Relaxed structures from a DFT study of the Σ25 (534)[11-2] symmetric tilt grain boundary in fcc Cu

They can include metastable forms and reference structures, such as a clean host or a free molecule. Learned potentials proposed many of the starting structures, and made any amorphous part.

One form of the boundary (Cu94), relaxed in r2SCAN:
94
Lattice="4.3793 0 0 1.4598 10.322 0 0 0 24.2587" pbc="T T T"
Cu 3.647 8.146 0.252
Cu 1.477 6.929 0.508
Cu 3.646 5.694 0.731
Cu 1.439 4.428 0.979
Cu 3.637 3.187 1.239
Cu 1.482 1.955 1.512
Cu 3.661 0.752 1.652
Cu 2.871 9.783 1.942
Cu 5.111 8.548 2.292
Cu 5.087 6.109 2.728
Cu 2.913 7.375 2.656
Cu 2.917 4.823 2.935
Cu 0.661 3.542 3.254
Cu 0.695 1.118 3.726
Cu 4.356 10.302 3.739
Cu 2.855 2.457 3.77
Cu 1.437 5.141 4.792
Cu 3.614 6.279 4.805
Cu 1.395 7.618 4.761
Cu 3.58 8.703 5.277
Cu 1.457 9.984 5.596
Cu 2.167 0.948 5.803
Cu 4.373 2.214 5.875
Cu 2.191 3.387 6.239
Cu 4.331 4.622 6.589
Cu 2.201 5.913 6.879
Cu 4.401 7.116 7.019
Cu 2.177 8.348 7.292
Cu 4.358 9.589 7.552
Cu 0.727 0.533 7.8
Cu 2.937 1.768 8.023
Cu 0.727 2.985 8.279
Cu 2.901 4.219 8.585
Cu 5.097 5.467 8.84
Cu 2.927 6.718 9.092
Cu 5.107 7.942 9.309
Cu 2.917 9.19 9.564
Cu 3.653 0.11 9.805
Cu 1.473 1.354 10.063
Cu 3.649 2.581 10.33
Cu 1.447 3.808 10.597
Cu 3.646 5.051 10.855
Cu 1.462 6.293 11.096
Cu 3.651 7.541 11.351
Cu 1.452 8.765 11.569
Cu 3.662 10.016 11.82
Cu 4.398 0.942 12.076
Cu 2.192 2.176 12.382
Cu 4.362 3.393 12.637
Cu 2.193 4.628 12.861
Cu 4.4 5.894 13.108
Cu 2.202 7.135 13.369
Cu 4.357 8.367 13.641
Cu 2.178 9.57 13.781
Cu 2.968 0.539 14.071
Cu 0.728 1.774 14.421
Cu 2.926 2.947 14.785
Cu 0.753 4.213 14.858
Cu 2.922 5.499 15.065
Cu 5.178 6.78 15.383
Cu 1.483 0.02 15.869
Cu 2.984 7.865 15.899
Cu 5.144 9.204 15.856
Cu 4.444 2.704 16.891
Cu 2.225 4.043 16.934
Cu 4.402 5.181 16.921
Cu 2.259 1.619 17.407
Cu 4.382 0.338 17.725
Cu 3.672 9.374 17.932
Cu 1.466 8.108 18.005
Cu 3.648 6.935 18.369
Cu 1.508 5.7 18.719
Cu 3.638 4.409 19.008
Cu 1.438 3.206 19.149
Cu 3.662 1.974 19.421
Cu 1.481 0.733 19.682
Cu 5.112 9.789 19.929
Cu 2.902 8.554 20.153
Cu 5.112 7.337 20.408
Cu 2.938 6.103 20.714
Cu 0.742 4.855 20.969
Cu 2.912 3.604 21.221
Cu 0.732 2.38 21.439
Cu 2.922 1.132 21.694
Cu 2.186 10.212 21.934
Cu 4.366 8.969 22.192
Cu 2.19 7.742 22.46
Cu 4.392 6.515 22.727
Cu 2.193 5.271 22.985
Cu 4.377 4.029 23.225
Cu 2.188 2.781 23.48
Cu 4.387 1.557 23.698
Cu 2.177 0.306 23.95
Cu 1.441 9.38 24.205

One form of the boundary (Cu94), relaxed in r2SCAN:
94
Lattice="4.3793 0 0 1.4598 10.322 0 0 0 24.2587" pbc="T T T"
Cu 2.203 6.515 0.262
Cu 4.383 5.271 0.52
Cu 2.187 4.029 0.76
Cu 4.378 2.781 1.015
Cu 2.197 1.557 1.233
Cu 4.367 0.306 1.484
Cu 3.631 9.38 1.74
Cu 1.457 8.146 2.046
Cu 3.667 6.929 2.301
Cu 1.457 5.694 2.525
Cu 3.628 4.428 2.772
Cu 1.447 3.187 3.033
Cu 3.671 1.955 3.305
Cu 1.471 0.751 3.445
Cu 5.061 9.783 3.735
Cu 2.921 8.548 4.085
Cu 5.103 7.376 4.45
Cu 2.897 6.109 4.522
Cu 0.727 4.823 4.729
Cu 2.85 3.542 5.048
Cu 2.884 1.118 5.52
Cu 2.167 10.302 5.533
Cu 0.665 2.457 5.563
Cu 3.626 5.141 6.585
Cu 1.425 6.279 6.598
Cu 3.584 7.618 6.555
Cu 1.39 8.703 7.07
Cu 3.647 9.984 7.389
Cu 4.357 0.948 7.596
Cu 2.183 2.215 7.668
Cu 4.381 3.387 8.033
Cu 2.141 4.622 8.383
Cu 4.391 5.912 8.673
Cu 2.211 7.116 8.813
Cu 4.367 8.348 9.085
Cu 2.168 9.589 9.346
Cu 2.916 0.533 9.593
Cu 0.747 1.768 9.817
Cu 2.917 2.985 10.072
Cu 0.711 4.219 10.378
Cu 2.907 5.467 10.634
Cu 5.117 6.718 10.885
Cu 2.918 7.942 11.103
Cu 5.107 9.19 11.358
Cu 1.464 0.11 11.598
Cu 3.662 1.354 11.856
Cu 1.46 2.581 12.124
Cu 3.636 3.807 12.391
Cu 1.456 5.051 12.649
Cu 3.652 6.293 12.89
Cu 1.461 7.541 13.145
Cu 3.642 8.765 13.362
Cu 1.472 10.016 13.614
Cu 2.208 0.942 13.869
Cu 4.382 2.176 14.175
Cu 2.172 3.393 14.431
Cu 4.383 4.628 14.655
Cu 2.211 5.894 14.902
Cu 4.392 7.135 15.162
Cu 2.168 8.367 15.435
Cu 4.368 9.571 15.574
Cu 0.778 0.539 15.864
Cu 2.918 1.774 16.215
Cu 0.736 2.946 16.579
Cu 2.942 4.213 16.651
Cu 5.112 5.499 16.858
Cu 2.989 6.78 17.177
Cu 2.955 9.204 17.649
Cu 3.672 0.02 17.662
Cu 5.174 7.865 17.693
Cu 2.255 2.704 18.684
Cu 4.414 4.043 18.728
Cu 2.213 5.181 18.715
Cu 4.449 1.619 19.2
Cu 2.192 0.338 19.519
Cu 1.482 9.374 19.725
Cu 3.656 8.107 19.798
Cu 1.458 6.935 20.162
Cu 3.698 5.7 20.512
Cu 1.448 4.41 20.802
Cu 3.628 3.206 20.942
Cu 1.472 1.974 21.214
Cu 3.671 0.733 21.475
Cu 2.923 9.789 21.722
Cu 5.092 8.554 21.946
Cu 2.922 7.337 22.201
Cu 5.128 6.103 22.508
Cu 2.932 4.855 22.763
Cu 0.722 3.604 23.015
Cu 2.921 2.38 23.232
Cu 0.732 1.132 23.487
Cu 4.375 10.212 23.728
Cu 2.177 8.969 23.986
Cu 4.379 7.742 24.253

One form of the boundary (Cu94), relaxed in r2SCAN:
94
Lattice="4.3793 0 0 1.4598 10.322 0 0 0 24.2586" pbc="T T T"
Cu 2.938 6.103 0.042
Cu 0.743 4.855 0.297
Cu 2.912 3.604 0.549
Cu 0.732 2.38 0.766
Cu 2.922 1.132 1.021
Cu 2.186 10.212 1.261
Cu 4.366 8.968 1.519
Cu 2.19 7.742 1.787
Cu 4.392 6.515 2.054
Cu 2.193 5.271 2.312
Cu 4.377 4.029 2.553
Cu 2.188 2.781 2.808
Cu 4.387 1.557 3.025
Cu 2.177 0.306 3.277
Cu 1.441 9.38 3.532
Cu 3.647 8.146 3.839
Cu 1.477 6.929 4.094
Cu 3.646 5.694 4.318
Cu 1.438 4.428 4.565
Cu 3.637 3.187 4.826
Cu 1.481 1.955 5.098
Cu 3.661 0.751 5.238
Cu 2.871 9.783 5.528
Cu 5.111 8.548 5.878
Cu 2.913 7.376 6.242
Cu 5.086 6.109 6.315
Cu 2.917 4.823 6.521
Cu 0.66 3.542 6.84
Cu 0.695 1.118 7.312
Cu 4.356 10.302 7.325
Cu 2.854 2.457 7.356
Cu 1.395 7.618 8.347
Cu 1.437 5.141 8.378
Cu 3.614 6.279 8.391
Cu 3.58 8.703 8.863
Cu 1.457 9.984 9.182
Cu 2.167 0.948 9.389
Cu 4.373 2.215 9.461
Cu 2.191 3.387 9.825
Cu 4.331 4.622 10.176
Cu 2.201 5.912 10.466
Cu 4.401 7.116 10.605
Cu 2.177 8.348 10.877
Cu 4.358 9.589 11.138
Cu 0.727 0.533 11.385
Cu 2.937 1.768 11.609
Cu 0.727 2.985 11.864
Cu 2.901 4.219 12.171
Cu 5.096 5.467 12.426
Cu 2.927 6.718 12.678
Cu 5.107 7.942 12.895
Cu 2.917 9.19 13.15
Cu 3.653 0.11 13.391
Cu 1.473 1.354 13.649
Cu 3.649 2.581 13.916
Cu 1.447 3.807 14.184
Cu 3.646 5.051 14.442
Cu 1.462 6.293 14.682
Cu 3.651 7.541 14.937
Cu 1.452 8.765 15.154
Cu 3.662 10.016 15.406
Cu 4.398 0.942 15.661
Cu 2.192 2.176 15.968
Cu 4.362 3.393 16.223
Cu 2.193 4.628 16.447
Cu 4.401 5.894 16.694
Cu 2.202 7.135 16.955
Cu 4.358 8.367 17.227
Cu 2.178 9.571 17.367
Cu 2.968 0.539 17.657
Cu 0.728 1.774 18.007
Cu 2.926 2.946 18.372
Cu 0.753 4.213 18.444
Cu 2.922 5.499 18.651
Cu 5.179 6.78 18.969
Cu 5.144 9.204 19.441
Cu 1.483 0.02 19.455
Cu 2.985 7.865 19.485
Cu 4.444 2.704 20.477
Cu 2.225 4.043 20.52
Cu 4.402 5.181 20.507
Cu 2.259 1.619 20.992
Cu 4.382 0.338 21.311
Cu 3.672 9.374 21.518
Cu 1.466 8.107 21.59
Cu 3.648 6.935 21.955
Cu 1.508 5.7 22.305
Cu 3.638 4.41 22.595
Cu 1.438 3.206 22.735
Cu 3.662 1.974 23.007
Cu 1.481 0.733 23.268
Cu 5.112 9.789 23.515
Cu 2.902 8.554 23.739
Cu 5.112 7.337 23.994

One form of the boundary (Cu200), relaxed in r2SCAN:
200
Lattice="8.7585 0 0 -2.9195 10.322 0 0 0 25.7562" pbc="T T T"
Cu 6.578 6.505 0.232
Cu 2.185 6.5 0.283
Cu 0.002 5.251 0.544
Cu 4.391 5.279 0.495
Cu 2.196 4.035 0.779
Cu 6.572 4.024 0.759
Cu -0.014 2.77 1.024
Cu 4.388 2.806 0.994
Cu 2.19 1.56 1.224
Cu 6.565 1.539 1.282
Cu -0.004 0.309 1.502
Cu 4.391 0.321 1.494
Cu -0.712 9.423 1.694
Cu 3.643 9.384 1.79
Cu 1.442 8.149 2.039
Cu 5.839 8.156 1.974
Cu -0.721 6.9 2.268
Cu 3.622 6.916 2.286
Cu 5.852 5.682 2.525
Cu 1.474 5.677 2.589
Cu -0.723 4.431 2.795
Cu 3.672 4.481 2.782
Cu 1.435 3.195 3.016
Cu 5.846 3.216 3.016
Cu 3.646 1.967 3.232
Cu 8.003 1.938 3.333
Cu 1.453 0.74 3.507
Cu 5.875 0.69 3.58
Cu 0.765 9.832 3.745
Cu 5.136 9.819 3.78
Cu -1.405 8.617 3.87
Cu 2.864 8.559 4.076
Cu 5.047 7.314 4.214
Cu 0.73 7.294 4.348
Cu -1.455 6.061 4.581
Cu 2.909 6.148 4.742
Cu 2.888 3.651 4.933
Cu 0.712 4.875 4.85
Cu 5.108 4.9 4.88
Cu 7.321 3.598 5.048
Cu 5.132 2.334 5.178
Cu 0.695 2.34 5.313
Cu 2.873 1.069 5.515
Cu -2.204 7.892 5.913
Cu 0.018 8.969 5.905
Cu 4.353 9.058 5.911
Cu -2.223 10.302 5.891
Cu 2.163 10.254 5.922
Cu 7.253 1.26 5.982
Cu -0.757 5.093 6.949
Cu 1.414 6.421 6.89
Cu 3.635 2.731 6.958
Cu 5.857 3.808 6.966
Cu 1.433 3.897 6.961
Cu 3.616 5.141 6.981
Cu 5.793 6.23 7.356
Cu 3.615 7.501 7.559
Cu -0.707 7.495 7.694
Cu 1.482 8.759 7.824
Cu 5.807 8.812 7.939
Cu 3.631 10.036 8.021
Cu -0.731 10.061 7.991
Cu -0.01 0.987 8.13
Cu 4.384 0.9 8.291
Cu 6.569 2.133 8.524
Cu 2.128 2.153 8.658
Cu -0.056 3.398 8.795
Cu 4.434 3.456 9.002
Cu 2.217 4.658 9.092
Cu 6.604 4.671 9.126
Cu 0.036 5.851 9.291
Cu 4.373 5.901 9.365
Cu 2.164 7.099 9.539
Cu 6.565 7.128 9.64
Cu 0.007 8.377 9.856
Cu 4.355 8.356 9.855
Cu -2.167 9.642 10.09
Cu 2.196 9.592 10.076
Cu 2.933 0.521 10.346
Cu 7.313 0.516 10.283
Cu 5.118 1.739 10.604
Cu 0.703 1.755 10.586
Cu 7.281 2.988 10.832
Cu 2.92 2.995 10.898
Cu 0.723 4.223 11.081
Cu 5.127 4.262 11.178
Cu -1.448 5.482 11.377
Cu 2.915 5.47 11.369
Cu 0.726 6.7 11.59
Cu 5.109 6.721 11.648
Cu 2.906 7.931 11.848
Cu -1.451 7.967 11.877
Cu 0.733 9.185 12.113
Cu 5.115 9.196 12.093
Cu 5.841 0.09 12.327
Cu 1.472 0.118 12.376
Cu 3.658 1.344 12.64
Cu 8.024 1.339 12.589
Cu 1.46 2.581 12.875
Cu 5.839 2.581 12.875
Cu -0.739 3.817 13.11
Cu 3.654 3.823 13.161
Cu 1.448 5.043 13.373
Cu 5.837 5.071 13.423
Cu -0.733 6.298 13.637
Cu 3.643 6.287 13.657
Cu 1.451 7.516 13.873
Cu 5.853 7.552 13.902
Cu 3.649 8.762 14.102
Cu -0.726 8.783 14.16
Cu 1.448 10.001 14.372
Cu 5.843 10.013 14.38
Cu 6.551 0.899 14.572
Cu 2.196 0.938 14.668
Cu 0 2.166 14.852
Cu 4.397 2.173 14.918
Cu 6.56 3.422 15.146
Cu 2.217 3.406 15.164
Cu -0.013 4.64 15.403
Cu 4.365 4.645 15.467
Cu 2.167 5.841 15.66
Cu 6.562 5.891 15.673
Cu -0.007 7.106 15.894
Cu 4.404 7.127 15.894
Cu 2.194 8.355 16.11
Cu -2.164 8.384 16.211
Cu 4.386 9.582 16.385
Cu -0.036 9.632 16.459
Cu 5.074 0.49 16.623
Cu 0.703 0.503 16.658
Cu 7.244 1.705 16.748
Cu 2.975 1.764 16.954
Cu 0.792 3.008 17.092
Cu 5.109 3.028 17.226
Cu 7.294 4.261 17.459
Cu 2.93 4.174 17.62
Cu 5.127 5.447 17.728
Cu 0.731 5.422 17.759
Cu 2.951 6.671 17.811
Cu -1.482 6.724 17.926
Cu 0.707 7.988 18.056
Cu 5.144 7.982 18.191
Cu 2.966 9.253 18.393
Cu 8.062 0.02 18.769
Cu 3.676 0.068 18.801
Cu 1.486 1.264 18.789
Cu 5.821 1.353 18.783
Cu 8.043 2.43 18.791
Cu -1.414 9.062 18.86
Cu 4.425 3.901 19.768
Cu 6.596 5.229 19.827
Cu 4.406 6.425 19.839
Cu -0.018 6.514 19.844
Cu 2.204 7.591 19.837
Cu 2.223 5.181 19.859
Cu 0.046 4.092 20.234
Cu 2.224 2.821 20.437
Cu 6.546 2.827 20.572
Cu 4.357 1.563 20.702
Cu 0.032 1.51 20.817
Cu 2.208 0.286 20.899
Cu 6.57 0.261 20.869
Cu 5.849 9.335 21.008
Cu 1.455 9.422 21.169
Cu -0.73 8.189 21.402
Cu 3.711 8.169 21.536
Cu 5.895 6.925 21.674
Cu 1.405 6.866 21.88
Cu -0.765 5.651 22.004
Cu 3.622 5.664 21.97
Cu 1.466 4.421 22.243
Cu 5.803 4.471 22.169
Cu 3.675 3.223 22.417
Cu -0.726 3.194 22.518
Cu 5.832 1.945 22.734
Cu 1.484 1.966 22.733
Cu 3.643 0.73 22.955
Cu 8.006 0.68 22.968
Cu -1.474 9.806 23.161
Cu 2.906 9.801 23.224
Cu 0.721 8.583 23.482
Cu 5.136 8.567 23.464
Cu -1.442 7.334 23.71
Cu 2.919 7.327 23.776
Cu 5.116 6.099 23.959
Cu 0.712 6.06 24.056
Cu 2.924 4.852 24.248
Cu 7.287 4.84 24.255
Cu 0.73 3.601 24.526
Cu 5.113 3.622 24.468
Cu 2.933 2.391 24.726
Cu 7.29 2.355 24.755
Cu 0.724 1.126 24.971
Cu 5.106 1.137 24.991
Cu -0.002 10.232 25.205
Cu 4.367 10.204 25.254
Cu -2.185 8.984 25.467
Cu 2.181 8.978 25.518
Cu 0 7.742 25.753
Cu 4.379 7.742 25.753

One form of the boundary (Cu94), relaxed in r2SCAN:
94
Lattice="4.3793 0 0 1.4598 10.322 0 0 0 24.282" pbc="T T T"
Cu 1.106 5.908 0.221
Cu 3.312 4.674 0.497
Cu 1.135 3.443 0.771
Cu 3.34 2.204 1.018
Cu 1.138 0.979 1.195
Cu 4.729 10.025 1.416
Cu 2.518 8.761 1.663
Cu 4.73 7.536 1.975
Cu 2.566 6.314 2.258
Cu 4.747 5.082 2.528
Cu 2.565 3.828 2.793
Cu 0.423 2.619 3.1
Cu 0.382 0.153 3.327
Cu 2.601 1.393 3.261
Cu 3.937 9.172 3.639
Cu 1.81 7.917 4.034
Cu 4.001 6.756 4.359
Cu 1.815 5.462 4.514
Cu 3.932 4.207 4.786
Cu 1.765 0.572 5.373
Cu 3.948 1.843 5.385
Cu 5.423 9.737 5.379
Cu 1.739 3.131 5.47
Cu 4.738 5.649 6.441
Cu 2.515 6.888 6.449
Cu 4.685 8.051 6.831
Cu 2.55 9.317 7.167
Cu 3.226 0.327 7.416
Cu 1.05 1.562 7.492
Cu 3.268 2.843 7.595
Cu 1.095 3.982 7.986
Cu 3.232 5.242 8.295
Cu 1.071 6.467 8.614
Cu 3.236 7.678 8.851
Cu 5.416 8.943 9.114
Cu 3.244 10.199 9.369
Cu 4.02 1.148 9.564
Cu 1.851 2.366 9.746
Cu 4.014 3.599 10.01
Cu 1.806 4.819 10.327
Cu 3.98 6.052 10.618
Cu 1.779 7.294 10.884
Cu 3.962 8.522 11.116
Cu 1.794 9.781 11.351
Cu 2.562 0.717 11.567
Cu 0.392 1.967 11.798
Cu 2.565 3.192 12.064
Cu 4.733 4.414 12.362
Cu 2.527 5.648 12.638
Cu 4.704 6.879 12.912
Cu 2.499 8.118 13.159
Cu 4.701 9.343 13.336
Cu 1.111 0.297 13.557
Cu 3.321 1.561 13.804
Cu 1.109 2.786 14.116
Cu 3.273 4.008 14.399
Cu 1.092 5.24 14.669
Cu 3.274 6.494 14.934
Cu 5.416 7.703 15.241
Cu 3.238 8.929 15.402
Cu 5.457 10.17 15.468
Cu 1.902 1.15 15.78
Cu 4.029 2.405 16.175
Cu 1.838 3.566 16.5
Cu 4.024 4.86 16.655
Cu 1.907 6.115 16.927
Cu 0.416 0.585 17.52
Cu 1.891 8.479 17.526
Cu 4.074 9.75 17.514
Cu 4.1 7.191 17.611
Cu 3.324 3.434 18.59
Cu 1.101 4.673 18.582
Cu 1.154 2.271 18.972
Cu 3.289 1.005 19.308
Cu 4.789 8.76 19.633
Cu 2.613 9.995 19.557
Cu 2.571 7.479 19.736
Cu 4.744 6.34 20.127
Cu 2.607 5.08 20.436
Cu 4.768 3.855 20.755
Cu 2.603 2.644 20.992
Cu 0.423 1.379 21.255
Cu 2.595 0.123 21.51
Cu 1.819 9.174 21.705
Cu 3.988 7.956 21.887
Cu 1.825 6.723 22.151
Cu 4.033 5.503 22.468
Cu 1.859 4.27 22.759
Cu 4.06 3.028 23.025
Cu 1.877 1.8 23.257
Cu 4.045 0.541 23.492
Cu 3.277 9.605 23.708
Cu 5.447 8.355 23.939
Cu 3.274 7.13 24.205

One form of the boundary (Cu94), relaxed in r2SCAN:
94
Lattice="4.3793 0 0 1.4598 10.322 0 0 0 24.282" pbc="T T T"
Cu 3.295 8.353 0.271
Cu 1.122 7.128 0.537
Cu 3.292 5.878 0.768
Cu 1.064 4.62 0.983
Cu 3.232 3.361 1.219
Cu 1.049 2.133 1.451
Cu 3.25 0.891 1.716
Cu 2.536 9.98 2.007
Cu 4.744 8.761 2.325
Cu 2.581 7.527 2.589
Cu 4.75 6.309 2.771
Cu 2.514 5.038 2.966
Cu 4.686 3.782 3.221
Cu 2.506 2.517 3.484
Cu 0.341 1.306 3.721
Cu 2.502 0.081 4.04
Cu 1.824 9.143 4.348
Cu 3.997 8.004 4.739
Cu 1.78 6.723 4.843
Cu 3.956 5.488 4.918
Cu 1.82 4.156 5.168
Cu 3.955 2.89 5.503
Cu 4.008 0.488 5.894
Cu 1.785 1.727 5.885
Cu 4.678 7.004 6.949
Cu 2.469 8.292 6.865
Cu 4.693 4.576 6.956
Cu 2.495 5.733 6.962
Cu 4.662 9.368 7.549
Cu 1.085 0.301 7.82
Cu 3.271 1.595 7.976
Cu 1.08 2.756 8.301
Cu 3.207 4.011 8.695
Cu 1.112 5.313 9.007
Cu 3.331 6.554 9.074
Cu 1.153 7.78 9.235
Cu 3.295 8.989 9.542
Cu 5.477 10.243 9.807
Cu 1.836 1.153 10.077
Cu 4 2.375 10.36
Cu 1.789 3.6 10.671
Cu 3.999 4.864 10.918
Cu 1.868 6.14 11.139
Cu 4.07 7.365 11.317
Cu 1.865 8.604 11.564
Cu 4.042 9.835 11.838
Cu 0.376 0.747 12.114
Cu 2.544 1.969 12.412
Cu 4.717 3.194 12.678
Cu 2.547 4.444 12.909
Cu 4.775 5.702 13.124
Cu 2.607 6.961 13.36
Cu 4.79 8.189 13.592
Cu 2.589 9.431 13.858
Cu 3.303 0.342 14.148
Cu 1.095 1.562 14.466
Cu 3.258 2.795 14.73
Cu 1.089 4.013 14.912
Cu 3.325 5.284 15.107
Cu 1.153 6.54 15.362
Cu 3.333 7.805 15.625
Cu 5.498 9.016 15.862
Cu 3.337 10.241 16.181
Cu 4.015 1.179 16.489
Cu 1.842 2.318 16.88
Cu 4.059 3.599 16.984
Cu 1.883 4.834 17.059
Cu 4.019 6.166 17.309
Cu 1.884 7.432 17.644
Cu 4.054 8.595 18.026
Cu 1.831 9.834 18.035
Cu 3.37 2.03 19.006
Cu 1.161 3.318 19.09
Cu 3.344 4.589 19.103
Cu 1.146 5.746 19.097
Cu 1.177 0.954 19.69
Cu 4.754 10.021 19.961
Cu 2.568 8.727 20.117
Cu 4.759 7.566 20.442
Cu 2.632 6.311 20.836
Cu 4.727 5.009 21.148
Cu 2.508 3.768 21.215
Cu 4.686 2.542 21.376
Cu 2.544 1.333 21.683
Cu 0.362 0.079 21.948
Cu 4.003 9.169 22.218
Cu 1.839 7.947 22.501
Cu 4.05 6.722 22.812
Cu 1.84 5.458 23.059
Cu 3.971 4.182 23.28
Cu 1.769 2.957 23.458
Cu 3.974 1.718 23.705
Cu 1.797 0.487 23.979
Cu 5.463 9.575 24.255

The cleaved cell (Cu94), relaxed in r2SCAN:
94
Lattice="4.3793 0 0 1.4598 10.322 0 0 0 37.2587" pbc="T T F"
Cu 1.433 5.158 6.923
Cu 3.624 6.348 7.11
Cu 1.442 7.572 7.322
Cu 3.637 8.793 7.563
Cu 1.45 10.017 7.799
Cu 2.182 0.924 8.034
Cu 4.37 2.155 8.263
Cu 2.165 3.381 8.494
Cu 4.331 4.594 8.757
Cu 2.176 5.863 9.078
Cu 4.368 7.118 9.323
Cu 2.18 8.368 9.564
Cu 4.374 9.611 9.801
Cu 0.73 0.534 10.04
Cu 2.919 1.775 10.279
Cu 0.722 3.005 10.546
Cu 2.906 4.23 10.817
Cu 5.087 5.466 11.068
Cu 2.9 6.709 11.32
Cu 5.096 7.95 11.564
Cu 2.918 9.2 11.812
Cu 3.656 0.118 12.052
Cu 1.471 1.358 12.309
Cu 3.646 2.585 12.574
Cu 1.45 3.816 12.84
Cu 3.646 5.056 13.094
Cu 1.457 6.294 13.338
Cu 3.643 7.538 13.585
Cu 1.449 8.769 13.811
Cu 3.662 10.021 14.068
Cu 4.399 0.945 14.322
Cu 2.194 2.18 14.625
Cu 4.365 3.397 14.874
Cu 2.197 4.632 15.099
Cu 4.4 5.895 15.349
Cu 2.202 7.133 15.606
Cu 4.36 8.362 15.875
Cu 2.181 9.567 16.02
Cu 2.975 0.54 16.317
Cu 0.736 1.775 16.66
Cu 2.935 2.949 17.021
Cu 0.761 4.215 17.092
Cu 2.925 5.502 17.306
Cu 5.183 6.781 17.629
Cu 1.484 0.014 18.104
Cu 2.987 7.865 18.135
Cu 5.146 9.201 18.089
Cu 4.447 2.704 19.124
Cu 2.226 4.04 19.169
Cu 4.404 5.175 19.154
Cu 2.263 1.62 19.63
Cu 4.385 0.341 19.952
Cu 1.475 8.11 20.238
Cu 3.68 9.376 20.166
Cu 3.655 6.936 20.598
Cu 1.515 5.701 20.941
Cu 3.641 4.406 21.239
Cu 1.441 3.201 21.384
Cu 3.662 1.972 21.652
Cu 1.481 0.734 21.91
Cu 5.116 9.793 22.16
Cu 2.905 8.558 22.385
Cu 5.113 7.341 22.633
Cu 2.939 6.106 22.936
Cu 0.742 4.86 23.191
Cu 2.908 3.608 23.448
Cu 0.724 2.377 23.674
Cu 2.917 1.133 23.921
Cu 2.186 10.217 24.165
Cu 4.369 8.977 24.419
Cu 2.187 7.746 24.685
Cu 4.39 6.519 24.949
Cu 2.196 5.279 25.207
Cu 4.377 4.039 25.447
Cu 2.176 2.789 25.695
Cu 4.36 1.548 25.939
Cu 2.167 0.305 26.19
Cu 1.446 9.391 26.442
Cu 3.641 8.166 26.713
Cu 1.459 6.936 26.98
Cu 3.649 5.695 27.219
Cu 1.455 4.45 27.458
Cu 3.64 3.207 27.694
Cu 1.448 1.957 27.936
Cu 3.636 0.702 28.181
Cu 2.871 9.755 28.501
Cu 5.085 8.542 28.765
Cu 2.911 7.316 28.996
Cu 5.101 6.085 29.225
Cu 2.91 4.856 29.46
Cu 0.717 3.632 29.695
Cu 2.901 2.411 29.937
Cu 0.705 1.187 30.149
Cu 4.353 10.319 30.336
